Relaxed point defects in La2Si2O7 (P21/c)

Each is one defect in a periodic cell, named by the atoms that it adds and removes. Nearby atoms may have rearranged, and its site needn't be the most stable one. Unless it was free, the lattice is the bulk crystal's, which may come from another functional.

One O vacancy (La16O55Si16, charge +2), loosely relaxed in r2SCAN:
87
Lattice="5.4439 -8.7944 0.0036 5.4439 8.7944 0.0036 0.0839 0 13.1854" pbc="T T T"
Si 6.888 -2.307 0.367
Si 1.428 -2.212 0.358
O 5.512 5.744 0.706
O 6.861 -0.755 0.84
O 5.538 -3.105 0.854
O 2.658 -3.094 1.03
O 8.155 -3.147 1.003
O 1.396 -0.715 0.974
La 6.882 -5.367 1.209
O 3.708 2.283 1.234
O 9.142 2.378 1.213
La 6.821 3.486 1.184
O 6.268 -7.28 2.279
Si 6.734 -0.106 2.33
O 6.414 1.481 2.288
Si 1.276 -0.024 2.433
La 4.113 6.141 3.043
La 4.129 -2.79 3.082
O 5.506 -0.755 3.178
O 8.114 -0.366 3.177
O 2.637 -0.197 3.321
O 5.51 8.154 3.339
La 9.486 1.716 3.382
O 2.725 3.539 3.436
O 8.17 3.723 3.378
O 5.585 4.164 3.357
O 5.576 -4.796 3.519
La 4.213 1.667 3.509
O 7.361 -2.947 4.199
Si 6.943 4.355 4.246
Si 6.995 -4.525 4.285
O 1.901 -2.883 4.409
O 4.576 -2.143 5.37
La 6.897 -1.048 5.371
O 4.46 6.87 5.384
La 1.443 -0.936 5.463
O 5.662 1.196 5.563
O 8.325 1.383 5.688
O 6.797 3.627 5.697
O 6.997 -4.977 5.86
O 2.61 1.346 6.026
Si 6.919 2.086 6.171
Si 1.935 2.591 6.831
Si 4.272 -2.228 6.949
Si 4.263 6.796 6.979
O 2.961 -1.339 7.386
O 8.317 -1.278 7.443
O 4.168 -3.745 7.508
O 4.35 5.278 7.515
O 5.53 -1.383 7.616
O 5.493 7.704 7.605
La 4.435 0.808 7.733
O 6.159 -6.646 7.77
O 6.781 1.894 7.778
La 9.46 1.015 7.92
O 3.167 3.02 7.943
Si 3.823 4.358 8.718
Si 3.961 -4.274 9.036
O 3.729 -5.871 9.136
O 8.076 -3.839 9.634
La 6.823 -1.743 9.671
La 1.498 -1.487 9.655
O 5.015 3.991 9.724
O 2.654 -3.626 9.754
O 5.306 -3.968 9.919
O 2.888 0.518 9.876
O 5.47 0.761 9.942
O 8.298 0.282 10.008
O 5.468 -8.118 10.079
La 6.647 -6.037 10.239
La 6.924 2.68 10.198
O 4.48 -1.45 10.749
Si 4.213 0.138 10.773
Si 9.655 0.001 10.879
O 4.567 7.215 10.862
O 7.161 -2.445 11.948
La 4.076 5.242 11.94
O 1.836 -2.196 11.96
La 4.092 -3.346 12.053
O 2.81 3.062 12.151
O 8.279 3.167 12.173
O 4.105 0.692 12.289
O 9.491 0.701 12.342
O 5.427 -5.766 12.376
O 5.418 3.042 12.434
Si 4.062 2.218 12.831
Si 9.495 2.26 12.813

One O vacancy (La16O55Si16, charge -1, atomic moments summing to 0.4 μB), loosely relaxed in r2SCAN:
87
Lattice="5.4439 -8.7944 0.0036 5.4439 8.7944 0.0036 0.0839 0 13.1854" pbc="T T T"
Si 1.487 -2.283 0.365
Si 6.874 -2.281 0.354
O 5.525 -3.123 0.72
O 5.547 5.74 0.781
O 6.793 -0.758 0.915
O 1.476 -0.744 0.888
O 2.696 -3.157 1.062
O 8.109 -3.125 1.059
La 6.811 -5.369 1.164
O 3.668 2.335 1.225
O 9.186 2.333 1.226
La 6.841 3.428 1.184
O 6.348 -7.326 2.286
O 6.314 1.457 2.315
Si 1.284 -0.096 2.371
Si 6.681 -0.115 2.405
La 4.062 -2.782 3.147
La 4.064 6.085 3.071
O 8.066 -0.353 3.232
O 5.476 8.039 3.175
O 5.455 -0.775 3.258
O 2.631 -0.326 3.272
O 5.553 4.086 3.339
O 5.565 -4.716 3.353
O 2.708 3.642 3.401
O 8.146 3.642 3.414
La 9.547 1.626 3.535
La 4.094 1.67 3.535
Si 6.925 -4.481 4.229
Si 6.905 4.312 4.227
O 1.849 -2.918 4.307
O 7.309 -2.917 4.302
La 1.342 -0.963 5.446
O 4.497 6.745 5.379
O 5.531 -7.512 5.522
O 4.538 -2.355 5.55
La 6.734 -1.013 5.479
O 5.505 1.269 5.582
O 6.783 -5.116 5.72
O 8.112 1.328 5.716
O 6.724 3.661 5.704
O 2.681 1.342 5.781
Si 6.76 -6.662 6.212
Si 6.773 2.118 6.205
Si 4.205 6.711 6.968
Si 4.216 -2.272 7.176
O 2.834 -1.338 7.365
O 8.253 -1.349 7.376
O 4.248 5.175 7.496
O 5.443 -1.181 7.637
O 5.417 7.608 7.631
O 6.497 -6.775 7.797
La 4.158 0.949 7.783
La 9.562 1.138 7.793
O 6.631 2.031 7.809
Si 4.081 -4.232 8.708
O 3.631 2.938 8.818
Si 4.05 4.487 8.958
O 3.821 -5.863 9.222
O 2.805 -3.637 9.649
La 1.422 -1.653 9.619
La 6.844 -1.662 9.642
O 5.455 -3.944 9.683
O 8.273 -3.626 9.788
O 2.937 0.262 9.909
O 8.382 0.295 9.909
O 5.403 4.681 9.853
O 5.541 -8.049 10.017
O 5.499 0.802 10.008
La 6.784 -5.97 10.067
La 6.959 2.78 10.106
Si 4.28 0.103 10.825
Si 9.729 0.082 10.805
O 4.683 7.317 10.922
O 4.7 -1.449 10.969
La 4.114 -3.468 11.881
O 1.862 -2.367 11.961
O 7.309 -2.311 11.966
La 4.123 5.367 12.002
O 2.808 3.151 12.144
O 8.241 3.13 12.199
O 5.403 -5.727 12.348
O 9.506 0.733 12.288
O 4.058 0.757 12.295
O 5.411 3.087 12.436
Si 4.04 2.288 12.82
Si 9.501 2.264 12.816

One O vacancy (La16O55Si16, charge +1, atomic moments summing to 0.4 μB), loosely relaxed in r2SCAN:
87
Lattice="5.4439 -8.7944 0.0036 5.4439 8.7944 0.0036 0.0839 0 13.1854" pbc="T T T"
Si 6.955 -2.196 0.307
Si 1.501 -2.262 0.363
O 5.593 5.715 0.801
O 1.46 -0.731 0.899
O 6.849 -0.687 0.865
O 2.783 -3.095 1.013
O 8.05 -3.129 1.08
La 6.945 -5.452 1.172
O 3.727 2.299 1.221
O 9.117 2.3 1.249
La 6.866 3.429 1.201
O 6.351 -7.321 2.337
O 6.336 1.484 2.333
Si 1.274 -0.098 2.387
Si 6.704 -0.083 2.384
La 4.09 6.057 3.107
O 5.621 -4.548 3.173
La 3.97 -2.696 3.181
O 5.479 -0.786 3.181
O 8.077 -0.331 3.233
O 5.476 8.029 3.196
O 2.625 -0.351 3.276
O 2.722 3.652 3.387
O 8.172 3.67 3.447
O 5.567 4.076 3.366
La 9.532 1.631 3.531
La 4.112 1.664 3.554
Si 6.919 -4.439 4.166
Si 6.913 4.302 4.262
O 7.372 -2.906 4.358
O 7.266 5.878 4.363
O 4.465 -2.026 5.389
La 6.804 -0.969 5.432
O 4.479 6.764 5.386
La 1.318 -0.944 5.456
O 5.491 -7.559 5.559
O 6.629 -5.139 5.604
O 5.506 1.252 5.556
O 6.745 3.652 5.739
O 8.104 1.32 5.793
O 2.651 1.377 5.788
Si 6.713 -6.645 6.197
Si 6.743 2.111 6.235
Si 4.199 -2.13 6.978
Si 4.209 6.652 6.972
O 8.287 -1.358 7.412
O 2.837 -1.335 7.404
O 4.19 -3.677 7.457
O 4.216 5.11 7.471
O 5.438 -1.274 7.641
O 5.437 7.521 7.652
O 6.455 -6.683 7.79
La 4.164 0.969 7.766
La 9.609 0.965 7.771
O 6.476 2.011 7.821
Si 4.038 -4.336 8.931
O 3.657 2.905 8.878
O 9.06 2.908 8.853
Si 4.052 4.467 8.955
La 6.867 -1.648 9.621
La 1.403 -1.638 9.655
O 5.397 -4.134 9.817
O 8.27 -3.651 9.785
O 2.832 -3.639 9.783
O 5.407 4.69 9.845
O 2.905 0.296 9.94
O 5.502 -8.04 9.976
O 8.352 0.315 9.964
O 5.497 0.739 9.988
La 6.916 -6.067 10.1
La 6.89 2.69 10.121
Si 4.269 0.067 10.812
Si 9.724 0.093 10.828
O 4.667 -1.495 10.896
O 4.655 7.32 10.922
La 4.066 -3.459 11.912
O 7.332 -2.309 11.928
O 1.827 -2.336 11.953
La 4.196 5.337 11.982
O 2.872 3.108 12.138
O 8.286 3.12 12.154
O 4.114 0.701 12.301
O 9.6 0.76 12.306
O 5.463 3.04 12.413
O 5.425 -5.649 12.485
Si 4.101 2.235 12.816
Si 9.523 2.283 12.855

One O vacancy (La16O55Si16, charge -2), loosely relaxed in r2SCAN:
87
Lattice="5.4439 -8.7944 0.0036 5.4439 8.7944 0.0036 0.0839 0 13.1854" pbc="T T T"
Si 6.854 -2.281 0.326
Si 1.508 -2.282 0.35
O 5.515 -3.136 0.681
O 5.554 5.748 0.754
O 6.77 -0.758 0.894
O 1.464 -0.735 0.868
O 8.096 -3.114 1.046
O 2.682 -3.138 1.114
La 6.794 -5.359 1.168
O 3.657 2.326 1.231
O 9.182 2.27 1.248
La 6.85 3.458 1.197
O 6.361 -7.32 2.29
O 6.311 1.475 2.289
Si 1.283 -0.095 2.358
Si 6.676 -0.096 2.377
La 4.053 6.102 3.064
La 4.051 -2.737 3.155
O 5.448 -0.733 3.24
O 8.063 -0.34 3.2
O 5.472 8.046 3.162
O 2.631 -0.331 3.254
O 5.559 -4.705 3.359
O 2.703 3.665 3.403
O 8.134 3.657 3.425
O 5.544 4.108 3.363
La 4.089 1.682 3.543
La 9.542 1.64 3.552
Si 6.918 -4.457 4.231
Si 6.902 4.337 4.244
O 1.843 -2.893 4.32
O 7.294 -2.891 4.291
O 4.5 6.735 5.364
O 5.53 -7.485 5.524
O 4.517 -2.238 5.507
La 6.724 -0.96 5.473
La 1.33 -0.942 5.468
O 5.506 1.339 5.603
O 6.779 -5.087 5.726
O 8.11 1.347 5.694
O 2.681 1.381 5.733
O 6.74 3.702 5.728
Si 6.761 -6.639 6.206
Si 6.798 2.156 6.223
Si 4.192 6.696 6.955
Si 4.229 -2.225 7.169
O 8.212 -1.417 7.332
O 2.836 -1.253 7.357
O 4.251 5.152 7.48
O 5.44 -1.052 7.583
O 5.401 7.58 7.629
O 6.568 -6.798 7.797
La 4.122 0.977 7.775
O 6.722 2.058 7.829
La 9.535 1.267 7.867
Si 4.089 -4.444 8.616
O 3.669 2.946 8.87
Si 4.066 4.501 8.962
O 3.838 -6.014 9.627
O 2.81 -3.727 9.564
La 1.45 -1.701 9.602
La 6.8 -1.703 9.568
O 5.457 -4.018 9.66
O 8.295 -3.594 9.783
O 8.416 0.13 9.869
O 2.932 0.275 9.924
O 5.42 4.721 9.851
O 5.573 -8.123 10.013
O 5.508 0.789 10.014
La 6.758 -6.015 10.089
La 6.957 2.79 10.149
Si 9.747 0.03 10.801
Si 4.284 0.093 10.818
O 4.671 -1.471 10.927
O 4.779 7.297 11.028
La 4.129 -3.546 11.753
O 7.301 -2.308 11.942
O 1.926 -2.395 11.956
La 4.104 5.356 11.999
O 9.452 0.737 12.25
O 2.787 3.119 12.155
O 4.077 0.738 12.301
O 8.212 3.15 12.284
O 5.394 -5.761 12.384
O 5.393 3.086 12.443
Si 9.477 2.245 12.832
Si 4.032 2.271 12.827

N in place of one O atom (La16NO55Si16, charge -1), relaxed in r2SCAN:
88
Lattice="5.4439 -8.7944 0.0036 5.4439 8.7944 0.0036 0.0839 0 13.1854" pbc="T T T"
Si 1.462 -2.276 0.356
Si 6.899 -2.257 0.366
O 5.534 -3.053 0.779
O 5.538 5.733 0.782
O 1.463 -0.734 0.854
O 6.892 -0.723 0.894
O 2.693 -3.138 1.035
O 8.132 -3.122 1.041
La 6.84 -5.355 1.193
O 3.699 2.339 1.227
O 9.151 2.358 1.219
La 6.871 3.414 1.197
O 6.338 -7.322 2.244
Si 1.275 -0.089 2.339
O 6.316 1.475 2.292
Si 6.715 -0.085 2.383
La 4.074 -2.74 3.088
La 4.086 6.059 3.074
O 5.483 8.015 3.137
O 5.478 -0.762 3.19
O 2.632 -0.306 3.225
O 8.064 -0.316 3.272
O 5.572 4.089 3.339
O 5.581 -4.692 3.364
O 2.719 3.657 3.399
O 8.164 3.652 3.419
La 4.098 1.662 3.543
La 9.596 1.646 3.619
Si 6.94 -4.471 4.248
Si 6.926 4.326 4.226
O 1.867 -2.906 4.292
O 7.32 -2.902 4.314
O 4.496 -2.041 5.382
La 6.8 -0.953 5.427
La 1.325 -0.91 5.41
O 4.493 6.689 5.374
N 5.487 -7.586 5.565
O 5.492 1.275 5.557
O 6.814 -5.101 5.735
O 6.743 3.681 5.709
O 8.057 1.327 5.839
O 2.727 1.379 5.795
Si 6.747 -6.672 6.208
Si 6.711 2.148 6.242
Si 4.209 -2.114 6.968
Si 4.213 6.619 6.96
O 8.29 -1.382 7.38
O 2.846 -1.325 7.397
O 4.209 -3.655 7.475
O 4.204 5.08 7.482
O 5.439 -1.248 7.646
La 9.691 0.97 7.689
O 5.443 7.47 7.653
O 6.597 -6.707 7.838
La 4.115 0.993 7.768
O 6.397 2.109 7.822
O 9.099 2.91 8.85
Si 4.041 -4.323 8.949
O 3.694 2.91 8.968
Si 4.053 4.479 8.985
La 1.402 -1.673 9.65
La 6.861 -1.643 9.657
O 5.397 -4.099 9.836
O 2.811 -3.653 9.774
O 8.26 -3.629 9.79
O 5.415 4.734 9.853
O 5.489 -8.046 9.987
O 2.894 0.295 9.951
O 8.318 0.309 9.959
O 5.492 0.74 10.014
La 6.892 -6.065 10.116
La 6.888 2.717 10.105
Si 4.254 0.076 10.827
Si 9.693 0.088 10.808
O 4.643 -1.487 10.917
O 4.637 7.318 10.905
La 4.127 -3.445 11.999
O 1.824 -2.361 11.955
O 7.271 -2.324 11.966
La 4.127 5.366 12.015
O 8.291 3.121 12.131
O 2.845 3.139 12.153
O 4.078 0.729 12.308
O 9.542 0.729 12.3
O 5.442 -5.733 12.395
O 5.442 3.053 12.41
Si 4.072 2.267 12.828
Si 9.523 2.264 12.824

N in place of one O atom (La16NO55Si16, charge +1, atomic moments summing to 1.4 μB), relaxed in r2SCAN:
88
Lattice="5.4439 -8.7944 0.0036 5.4439 8.7944 0.0036 0.0839 0 13.1854" pbc="T T T"
Si 7.102 -2.049 0.312
Si 1.433 -2.277 0.378
N 5.574 -2.856 0.699
O 5.528 5.712 0.831
O 1.433 -0.737 0.886
O 6.999 -0.545 0.857
O 2.69 -3.133 1.022
O 8.126 -3.049 1.08
La 6.929 -5.413 1.173
O 3.722 2.314 1.219
La 6.842 3.404 1.207
O 9.101 2.28 1.25
O 6.358 -7.306 2.303
Si 1.278 -0.086 2.371
Si 6.74 -0.05 2.401
O 6.321 1.503 2.397
La 3.972 -2.711 3.139
O 5.516 -0.832 3.116
La 4.128 6.057 3.12
O 5.624 -4.558 3.207
O 5.479 8.062 3.196
O 2.634 -0.335 3.252
O 8.088 -0.303 3.281
O 2.724 3.655 3.378
O 8.179 3.674 3.443
O 5.564 4.056 3.373
La 9.543 1.642 3.548
La 4.103 1.676 3.557
Si 6.935 -4.439 4.182
Si 6.914 4.296 4.26
O 7.247 5.877 4.335
O 7.398 -2.911 4.371
O 4.47 -2.042 5.373
La 6.802 -0.976 5.429
La 1.333 -0.949 5.441
O 4.502 6.759 5.394
O 5.501 -7.554 5.564
O 6.652 -5.135 5.621
O 5.505 1.25 5.551
O 6.75 3.655 5.741
O 8.103 1.323 5.803
O 2.652 1.373 5.801
Si 6.718 -6.641 6.212
Si 6.739 2.111 6.234
Si 4.198 -2.144 6.961
Si 4.208 6.649 6.976
O 8.284 -1.358 7.404
O 2.839 -1.345 7.388
O 4.188 -3.687 7.455
O 4.203 5.107 7.475
O 5.437 -1.291 7.635
O 5.434 7.521 7.656
O 6.442 -6.679 7.801
La 4.157 0.945 7.769
La 9.603 0.964 7.77
O 6.46 2.006 7.819
Si 4.027 -4.334 8.934
O 3.642 2.889 8.877
O 9.052 2.908 8.86
Si 4.031 4.453 8.953
La 6.868 -1.66 9.621
La 1.393 -1.649 9.632
O 5.379 -4.125 9.832
O 8.249 -3.667 9.788
O 2.808 -3.64 9.772
O 5.393 4.663 9.838
O 2.908 0.256 9.947
O 5.49 -8.032 9.986
O 8.341 0.317 9.955
O 5.491 0.698 9.995
La 6.89 -6.061 10.111
La 6.883 2.662 10.117
Si 4.264 0.038 10.833
Si 9.71 0.083 10.819
O 4.655 7.313 10.871
O 4.671 -1.519 10.968
La 3.987 -3.494 11.921
O 7.44 -2.193 11.938
O 1.733 -2.394 11.964
La 4.234 5.335 11.96
O 2.867 3.133 12.148
O 8.275 3.082 12.155
O 4.092 0.709 12.304
O 9.577 0.713 12.314
O 5.459 3.033 12.408
O 5.417 -5.701 12.476
Si 4.09 2.243 12.814
Si 9.512 2.24 12.857

N in place of one O atom (La16NO55Si16, charge +3), loosely relaxed in r2SCAN:
88
Lattice="5.4439 -8.7944 0.0036 5.4439 8.7944 0.0036 0.0839 0 13.1854" pbc="T T T"
O 7.025 -0.069 0.44
Si 6.789 6.399 0.446
O 1.45 -0.853 0.917
O 5.403 5.668 0.926
O 2.612 -3.29 1.032
N 6.303 -2.527 1.028
La 6.853 -5.303 1.199
O 3.78 2.527 1.193
O 7.638 -2.953 1.285
O 8.953 2.194 1.277
La 6.628 3.229 1.255
O 5.844 -1.585 2.104
Si 6.818 -0.149 2.081
O 0.983 1.472 2.241
Si 1.317 -0.109 2.359
O 6.001 1.147 2.53
O 8.075 -0.396 3.056
La 4.023 6.079 3.09
La 3.852 -2.925 3.166
O 2.683 -0.357 3.248
O 5.5 8.09 3.215
O 5.505 -4.691 3.352
O 8.064 3.58 3.447
O 2.65 3.734 3.397
O 5.475 3.962 3.42
La 9.604 1.627 3.538
La 3.968 1.792 3.653
Si 6.857 -4.42 4.247
Si 6.825 4.223 4.301
O 7.255 -2.868 4.351
O 7.194 5.8 4.374
O 4.53 -2.03 5.266
O 4.415 6.754 5.341
La 1.333 -0.935 5.398
La 6.909 -0.948 5.453
O 5.558 -7.491 5.592
O 5.496 1.177 5.629
O 6.734 -5.079 5.722
O 8.12 1.289 5.775
O 2.707 1.399 5.844
O 6.704 3.595 5.792
Si 6.784 -6.603 6.263
Si 6.746 2.048 6.267
Si 4.234 -2.119 6.861
Si 4.24 6.609 6.935
O 2.89 -1.287 7.271
O 4.158 -3.64 7.426
O 8.328 -1.373 7.394
O 4.223 5.066 7.445
O 5.495 -1.296 7.546
O 5.467 7.503 7.569
La 4.182 0.86 7.828
La 9.68 1.03 7.77
O 6.534 -6.658 7.854
O 6.552 1.903 7.87
Si 4.064 -4.231 8.933
Si 4.071 4.41 8.934
O 3.88 -5.828 8.967
O 3.733 2.82 8.978
La 7.057 -1.616 9.433
La 1.336 -1.762 9.586
O 8.245 -3.704 9.708
O 2.774 -3.698 9.788
O 5.41 4.722 9.814
O 5.363 -3.802 9.856
O 8.477 0.423 9.887
O 5.677 -8.006 9.995
La 6.779 -5.819 10.104
O 3.362 -0.681 10.123
La 6.892 2.669 10.142
O 5.654 0.52 10.249
Si 9.829 0.169 10.781
O 4.671 7.372 10.779
Si 4.437 -0.066 11.13
O 7.567 -2.047 11.775
La 3.814 -3.512 11.932
La 4.215 5.457 11.943
O 7.009 6.244 12.02
O 5.105 -1.275 12.125
O 3.763 0.948 12.177
O 8.171 3.071 12.192
O 2.748 3.375 12.181
O 9.685 0.804 12.268
O 5.391 3.091 12.302
O 5.248 -5.502 12.572
Si 6.603 -1.392 12.829
Si 3.974 2.437 12.765
Si 9.432 2.273 12.897

N in place of one O atom (La16NO55Si16, atomic moments summing to 0.7 μB), loosely relaxed in r2SCAN:
88
Lattice="5.4439 -8.7944 0.0036 5.4439 8.7944 0.0036 0.0839 0 13.1854" pbc="T T T"
Si 6.898 -2.259 0.371
Si 1.464 -2.245 0.355
O 5.534 -3.046 0.808
O 5.542 5.747 0.76
O 1.451 -0.712 0.883
O 6.902 -0.717 0.875
O 2.689 -3.113 1.044
O 8.13 -3.127 1.044
La 6.847 -5.363 1.179
O 3.694 2.318 1.228
O 9.154 2.344 1.226
La 6.851 3.453 1.184
O 6.314 -7.304 2.28
O 6.342 1.499 2.286
Si 1.273 -0.068 2.366
Si 6.726 -0.067 2.358
La 4.095 -2.723 3.068
La 4.086 6.078 3.057
O 5.487 -0.733 3.169
O 8.081 -0.299 3.244
O 5.489 8.044 3.186
O 5.572 -4.704 3.348
O 2.629 -0.275 3.257
O 5.58 4.129 3.333
O 2.717 3.634 3.41
O 8.165 3.665 3.409
La 4.129 1.667 3.531
La 9.559 1.683 3.535
Si 6.932 -4.474 4.226
Si 6.933 4.339 4.23
O 1.891 -2.896 4.327
O 7.32 -2.909 4.287
O 4.541 -2.006 5.342
La 6.818 -0.958 5.404
La 1.339 -0.942 5.41
O 4.496 6.74 5.37
O 5.522 -7.508 5.548
O 5.527 1.267 5.572
O 6.76 -5.098 5.72
O 6.734 3.675 5.7
O 2.667 1.36 5.843
O 8.127 1.357 5.79
Si 6.74 -6.637 6.243
Si 6.765 2.145 6.226
Si 4.213 -2.139 6.92
Si 4.217 6.664 6.957
O 2.853 -1.339 7.349
N 4.06 -3.778 7.391
O 8.288 -1.347 7.373
O 4.224 5.13 7.483
O 5.455 -1.307 7.625
O 5.438 7.544 7.637
O 6.412 -6.697 7.822
La 4.198 0.956 7.77
La 9.585 0.977 7.787
O 6.53 2.063 7.821
O 3.635 2.907 8.843
Si 4.041 -4.365 8.999
Si 4.038 4.465 8.956
O 9.16 2.846 9.076
La 6.84 -1.691 9.649
La 1.409 -1.666 9.663
O 5.425 -4.068 9.813
O 2.79 -3.68 9.78
O 8.257 -3.65 9.784
O 8.355 0.242 9.931
O 2.895 0.304 9.926
O 5.391 4.671 9.851
O 5.509 -8.094 10.003
O 5.484 0.752 9.995
La 6.869 -6.082 10.12
La 6.885 2.725 10.153
Si 4.251 0.076 10.811
Si 9.707 0.052 10.828
O 4.633 -1.489 10.877
O 4.668 7.29 10.958
La 4.138 -3.415 12.027
O 7.24 -2.362 11.968
O 1.867 -2.312 11.96
La 4.104 5.33 12.01
O 2.834 3.099 12.144
O 8.278 3.157 12.171
O 4.083 0.704 12.302
O 9.507 0.745 12.287
O 5.432 -5.73 12.393
O 5.433 3.037 12.414
Si 4.067 2.239 12.828
Si 9.51 2.274 12.823

N in place of one O atom (La16NO55Si16, charge +2, atomic moments summing to 0.7 μB), loosely relaxed in r2SCAN:
88
Lattice="5.4439 -8.7944 0.0036 5.4439 8.7944 0.0036 0.0839 0 13.1854" pbc="T T T"
Si 1.557 -2.263 0.314
Si 6.912 -2.27 0.373
O 5.618 5.751 0.716
O 5.576 -3.104 0.822
O 1.584 -0.767 0.948
O 6.844 -0.731 0.87
O 2.766 -3.165 0.988
O 8.19 -3.095 1.005
La 6.902 -5.371 1.19
O 3.815 2.309 1.228
O 9.11 2.367 1.179
La 6.884 3.467 1.178
O 6.238 -7.315 2.155
O 6.432 1.486 2.327
Si 6.732 -0.105 2.368
Si 1.286 -0.038 2.375
La 4.121 6.118 3.033
La 4.085 -2.797 3.076
O 5.473 -0.732 3.207
O 8.103 -0.379 3.207
O 5.486 8.094 3.201
O 5.568 -4.741 3.304
O 5.591 4.129 3.332
O 2.579 -0.107 3.382
O 2.703 3.561 3.406
O 8.182 3.747 3.411
La 4.236 1.714 3.463
La 9.499 1.683 3.456
O 7.333 -2.912 4.134
Si 6.93 -4.472 4.162
Si 6.927 4.378 4.248
O 1.84 -2.847 4.396
O 4.608 -2.414 5.431
La 6.794 -1.067 5.366
La 1.225 -0.819 5.435
O 4.423 6.767 5.383
O 5.385 1.276 5.601
O 5.32 -7.315 5.667
O 6.735 -4.959 5.698
O 7.998 1.226 5.673
O 6.755 3.63 5.691
Si 6.702 2.087 6.173
Si 6.429 -6.37 6.399
O 2.257 1.477 6.582
Si 4.162 -2.125 6.939
Si 4.179 6.631 6.969
O 2.854 -1.214 7.195
O 8.222 -1.42 7.398
O 4.244 5.102 7.497
O 5.424 -1.344 7.627
O 5.352 7.582 7.647
La 9.264 0.876 7.748
O 5.734 -5.879 7.849
La 4.22 0.936 7.794
O 6.62 1.933 7.787
N 3.825 -3.576 7.942
Si 4.664 -4.935 8.712
O 2.91 -3.363 8.89
O 3.751 2.894 8.971
Si 4.122 4.471 8.995
O 8.965 2.819 9.093
La 1.347 -1.557 9.638
La 6.85 -1.738 9.655
O 8.346 -3.651 9.838
O 5.51 4.719 9.837
O 5.49 -8.044 9.916
O 5.51 -4.281 9.907
O 8.331 0.201 9.929
O 2.884 0.334 9.978
O 5.503 0.657 10.007
La 6.82 2.644 10.181
La 7.074 -6.194 10.324
O 4.568 -1.572 10.796
Si 4.256 0.01 10.826
Si 9.714 0.082 10.793
O 4.715 7.332 10.944
O 1.946 -2.326 11.902
O 7.194 -2.382 11.958
La 4.161 5.372 12.034
La 4.265 -3.467 12.053
O 8.355 3.203 12.082
O 2.924 3.086 12.194
O 4.123 0.658 12.312
O 9.518 0.757 12.25
O 5.51 -5.782 12.41
O 5.511 2.985 12.377
Si 4.162 2.197 12.835
Si 9.535 2.282 12.79

One interstitial H atom (HLa16O56Si16, charge +1), loosely relaxed in r2SCAN:
89
Lattice="5.4439 -8.7944 0.0036 5.4439 8.7944 0.0036 0.0839 0 13.1854" pbc="T T T"
Si 1.465 -2.253 0.379
Si 7.017 -2.21 0.366
O 5.596 -3.001 0.823
O 5.563 5.722 0.812
O 1.443 -0.718 0.92
O 6.925 -0.693 0.897
O 2.718 -3.11 1.033
La 7.015 -5.51 1.091
O 8.17 -3.123 1.063
O 3.79 2.273 1.198
O 9.139 2.291 1.249
La 6.883 3.421 1.195
H 5.689 -3.471 1.726
O 6.357 -7.294 2.353
Si 1.259 -0.074 2.404
Si 6.729 -0.085 2.4
O 6.392 1.488 2.358
O 5.689 -4.346 2.988
La 4.144 6.058 3.109
La 3.864 -2.581 3.178
O 5.485 -0.769 3.19
O 5.452 8.074 3.209
O 2.614 -0.329 3.289
O 8.082 -0.347 3.278
O 2.728 3.655 3.336
O 5.565 4.014 3.372
La 9.503 1.591 3.542
O 8.2 3.704 3.463
La 4.134 1.688 3.561
Si 6.926 -4.403 4.078
Si 6.908 4.294 4.259
O 7.172 5.889 4.325
O 7.441 -2.914 4.4
O 6.465 -5.18 5.429
O 4.442 -2.036 5.4
La 6.802 -0.976 5.448
O 4.486 6.783 5.411
La 1.307 -0.939 5.484
O 5.465 -7.612 5.577
O 5.497 1.271 5.565
O 6.758 3.664 5.746
O 8.094 1.322 5.789
O 2.625 1.434 5.787
Si 6.659 -6.621 6.158
Si 6.742 2.121 6.24
Si 4.191 -2.125 6.993
Si 4.198 6.661 6.992
O 8.273 -1.351 7.424
O 2.832 -1.323 7.416
O 4.177 -3.665 7.487
O 4.2 5.117 7.481
O 5.439 -1.273 7.642
O 5.43 7.524 7.672
O 6.39 -6.573 7.751
La 4.154 0.973 7.755
La 9.585 0.974 7.783
O 6.478 2.016 7.824
O 3.637 2.907 8.866
O 9.059 2.913 8.878
Si 4.027 -4.328 8.962
Si 4.038 4.467 8.964
La 1.409 -1.655 9.666
La 6.856 -1.661 9.652
O 5.387 -4.119 9.845
O 2.809 -3.653 9.81
O 8.256 -3.658 9.801
O 5.397 4.676 9.848
O 2.885 0.312 9.942
O 5.483 -8.038 9.974
O 8.332 0.314 9.969
O 5.483 0.728 9.969
La 6.891 -6.064 10.089
La 6.901 2.688 10.13
Si 4.256 0.056 10.793
Si 9.707 0.085 10.824
O 4.629 -1.512 10.865
O 4.642 7.312 10.899
La 4.086 -3.449 11.961
O 1.807 -2.328 11.974
O 7.27 -2.344 11.975
La 4.192 5.347 11.988
O 2.925 3.078 12.12
O 8.323 3.127 12.166
O 4.143 0.671 12.294
O 9.573 0.724 12.313
O 5.467 -5.731 12.446
O 5.516 3.02 12.392
Si 4.163 2.209 12.791
Si 9.545 2.253 12.852
